Relaxed point defects in AgHgHf4 (P4/mmm)

Each is one defect in a periodic cell, named by the atoms that it adds and removes. Nearby atoms may have rearranged, and its site needn't be the most stable one. Unless it was free, the lattice is the bulk crystal's, which may come from another functional.

One Hg vacancy (Ag9Hf36Hg8), relaxed in r2SCAN+rVV10:
53
Lattice="9.6956 0 0 0 9.6956 0 0 0 11.8939" pbc="T T T"
Ag 3.243 3.243 0
Ag 6.464 3.242 0
Ag 9.685 3.243 0
Ag 3.242 6.464 0
Ag 6.464 6.464 0
Ag 9.686 6.464 0
Ag 3.243 9.685 0
Ag 6.464 9.686 0
Ag 9.685 9.685 0
Hf 1.616 1.616 1.926
Hf 4.843 1.616 1.928
Hf 8.084 1.616 1.928
Hf 1.616 4.843 1.928
Hf 4.841 4.841 1.933
Hf 8.086 4.841 1.933
Hf 1.616 8.084 1.928
Hf 4.841 8.086 1.933
Hf 8.086 8.086 1.933
Hf 6.464 6.464 3.943
Hf 0.035 0.035 3.969
Hf 3.196 0.035 3.969
Hf 6.464 0.005 3.95
Hf 0.035 3.196 3.969
Hf 3.196 3.196 3.969
Hf 6.464 3.227 3.95
Hf 0.005 6.464 3.95
Hf 3.227 6.464 3.95
Hg 4.852 1.616 5.947
Hg 8.076 1.616 5.947
Hg 1.616 4.852 5.947
Hg 4.851 4.851 5.947
Hg 8.076 4.851 5.947
Hg 1.616 8.076 5.947
Hg 4.851 8.076 5.947
Hg 8.076 8.076 5.947
Hf 0.035 0.035 7.925
Hf 3.196 0.035 7.925
Hf 6.464 0.005 7.944
Hf 0.035 3.196 7.925
Hf 3.196 3.196 7.925
Hf 6.464 3.227 7.944
Hf 0.005 6.464 7.944
Hf 3.227 6.464 7.944
Hf 6.464 6.464 7.951
Hf 1.616 1.616 9.968
Hf 4.843 1.616 9.966
Hf 8.084 1.616 9.966
Hf 1.616 4.843 9.966
Hf 4.841 4.841 9.961
Hf 8.086 4.841 9.961
Hf 1.616 8.084 9.966
Hf 4.841 8.086 9.961
Hf 8.086 8.086 9.961
